Relaxed point defects in PdS2 (Pbca)

Each is one defect in a periodic cell, named by the atoms that it adds and removes. Nearby atoms may have rearranged, and its site needn't be the most stable one. Unless it was free, the lattice is the bulk crystal's, which may come from another functional.

One interstitial H atom (HPd32S64, charge +1), loosely relaxed in HSE06:
97
Lattice="0 11.1155 0 -10.9222 5.5577 0 0 0 15.054" pbc="T T T"
S -3.353 4.358 1.27
S -10.387 7.144 1.285
S -4.933 7.146 1.279
S -8.805 9.924 1.299
S -3.353 9.926 1.279
S -10.392 12.706 1.301
S -4.933 12.698 1.287
S -8.806 15.483 1.283
Pd -2.784 2.195 1.893
Pd -5.5 4.98 1.887
Pd -0.05 4.976 1.888
Pd -8.236 7.755 1.9
Pd -2.783 7.761 1.888
Pd -5.499 10.535 1.909
Pd -0.036 10.539 1.897
Pd -8.238 13.315 1.904
S -0.626 2.801 2.483
S -7.653 5.587 2.485
S -2.216 5.588 2.474
S -6.078 8.365 2.487
S -0.628 8.376 2.489
S -7.657 11.15 2.503
S -2.199 11.143 2.484
S -6.08 13.93 2.482
H -10.627 10.892 3.824
S -3.328 2.84 5.025
S -10.355 5.609 5.025
S -4.912 5.613 5.024
S -8.757 8.365 5.022
S -3.338 8.407 5.007
S -4.904 11.174 5.019
S -8.779 13.961 5.025
S -10.334 11.193 5.194
Pd -0.009 2.213 5.61
Pd -8.196 5.007 5.627
Pd -2.758 5.017 5.606
Pd -5.483 7.783 5.617
Pd -0.041 7.811 5.596
Pd -8.167 10.549 5.582
Pd -2.746 10.568 5.601
Pd -5.48 13.344 5.617
S -2.173 1.613 6.221
S -6.045 4.394 6.244
S -0.634 4.353 6.229
S -7.625 7.162 6.25
S -2.201 7.195 6.218
S -6.041 9.952 6.231
S -0.595 9.958 6.228
S -7.63 12.73 6.225
S -3.299 3.949 8.819
S -10.342 6.728 8.821
S -4.882 6.728 8.819
S -8.76 9.506 8.822
S -3.301 9.508 8.818
S -10.338 12.286 8.809
S -4.881 12.285 8.816
S -8.76 15.066 8.82
Pd -5.451 3.335 9.432
Pd -8.192 6.112 9.436
Pd -2.732 6.112 9.431
Pd -10.911 8.892 9.439
Pd -5.451 8.894 9.435
Pd -8.191 11.67 9.431
Pd -2.731 11.67 9.432
Pd -10.913 14.451 9.427
S -2.147 2.721 10.014
S -6.033 5.504 10.019
S -0.572 5.505 10.007
S -7.608 8.279 10.016
S -2.148 8.279 10.009
S -6.033 11.063 10.018
S -0.573 11.06 10.018
S -7.608 13.837 10.012
S -4.866 2.722 12.562
S -8.755 5.505 12.562
S -3.293 5.502 12.557
S -10.328 8.28 12.577
S -4.868 8.281 12.558
S -8.754 11.061 12.565
S -3.293 11.063 12.556
S -10.328 13.835 12.56
Pd -10.914 6.112 13.147
Pd -5.451 6.113 13.141
Pd -2.709 8.893 13.139
Pd -10.914 11.669 13.143
Pd -5.451 11.672 13.143
Pd -8.172 14.45 13.147
Pd -2.71 3.334 13.151
Pd -8.17 8.893 13.151
S -2.143 1.167 13.763
S -6.02 3.95 13.753
S -0.561 3.953 13.765
S -7.6 6.727 13.761
S -2.142 6.728 13.755
S -6.018 9.508 13.755
S -0.559 9.505 13.754
S -7.6 12.286 13.762

One interstitial H atom (HPd32S64, charge -1), relaxed in HSE06:
97
Lattice="0 11.1155 0 -10.9222 5.5577 0 0 0 15.054" pbc="T T T"
S -3.234 4.449 1.296
S -8.672 4.45 1.296
S -10.249 7.228 1.323
S -8.678 9.986 1.338
S -3.224 9.998 1.313
S -10.259 12.774 1.282
S -4.808 12.774 1.287
S -4.8 7.228 1.385
Pd -2.654 2.28 1.898
Pd -5.378 5.054 1.944
Pd -2.644 7.839 1.939
Pd -10.834 10.612 1.908
Pd -5.374 10.616 1.932
Pd -8.112 13.396 1.904
Pd -10.829 16.173 1.899
Pd -8.123 7.837 2.025
S -0.504 2.89 2.501
S -2.069 5.661 2.498
S -0.479 8.447 2.481
S -7.533 11.234 2.518
S -2.066 11.229 2.496
S -5.955 13.996 2.492
S -7.544 5.64 2.556
S -5.943 8.46 2.586
S -3.259 2.861 5.046
S -10.292 5.638 5.042
S -10.292 11.195 5.043
S -8.714 13.976 5.044
S -4.835 5.638 5.06
S -8.713 8.417 5.058
S -3.257 8.416 5.054
S -4.835 11.195 5.053
Pd -8.136 5.027 5.643
Pd -2.675 5.027 5.637
Pd -10.877 7.808 5.626
Pd -5.417 7.807 5.645
Pd -8.136 10.587 5.641
Pd -2.674 10.584 5.635
Pd -10.875 13.366 5.624
Pd -5.415 13.366 5.638
S -2.104 1.635 6.238
S -0.522 4.414 6.244
S -2.101 7.191 6.244
S -0.522 9.973 6.24
S -7.569 12.752 6.247
S -5.986 4.413 6.259
S -7.569 7.192 6.261
S -5.985 9.975 6.259
S -3.376 3.892 8.821
S -10.415 6.667 8.811
S -4.963 6.665 8.824
S -8.826 9.436 8.831
S -3.383 9.443 8.798
S -10.413 12.22 8.8
S -4.971 12.228 8.804
S -8.829 15.006 8.792
Pd -5.528 3.274 9.437
Pd -0.06 3.269 9.438
Pd -2.806 6.057 9.429
Pd -5.529 8.828 9.441
Pd -0.06 8.829 9.407
Pd -8.265 11.609 9.423
Pd -2.81 11.61 9.385
Pd -8.28 6.046 9.487
S -2.221 2.655 10
S -6.106 5.444 10.035
S -0.643 5.445 10.006
S -7.685 8.222 10.047
S -2.22 8.228 9.994
S -6.108 11.005 10.016
S -0.665 10.998 9.979
S -7.692 13.781 9.994
S -8.996 5.37 12.215
S -3.368 5.492 12.504
S -8.827 11.032 12.542
S -10.452 13.789 12.478
S -4.958 2.754 12.554
S -10.334 8.221 12.596
S -4.95 8.315 12.577
S -3.364 11.078 12.577
Pd -8.309 14.42 12.974
Pd -0.088 0.503 13.091
Pd -2.788 3.331 13.132
Pd -5.512 6.139 13.138
Pd -0.068 6.084 13.121
Pd -2.788 8.894 13.133
Pd -5.527 11.701 13.134
Pd -8.203 8.914 13.227
S -0.619 3.911 13.733
S -6.187 3.997 13.671
S -2.222 6.714 13.715
S -0.627 9.472 13.706
S -7.688 12.301 13.712
S -2.215 1.181 13.789
S -6.068 9.568 13.781
S -7.5 6.872 14.099
H -6.735 7.482 15.041
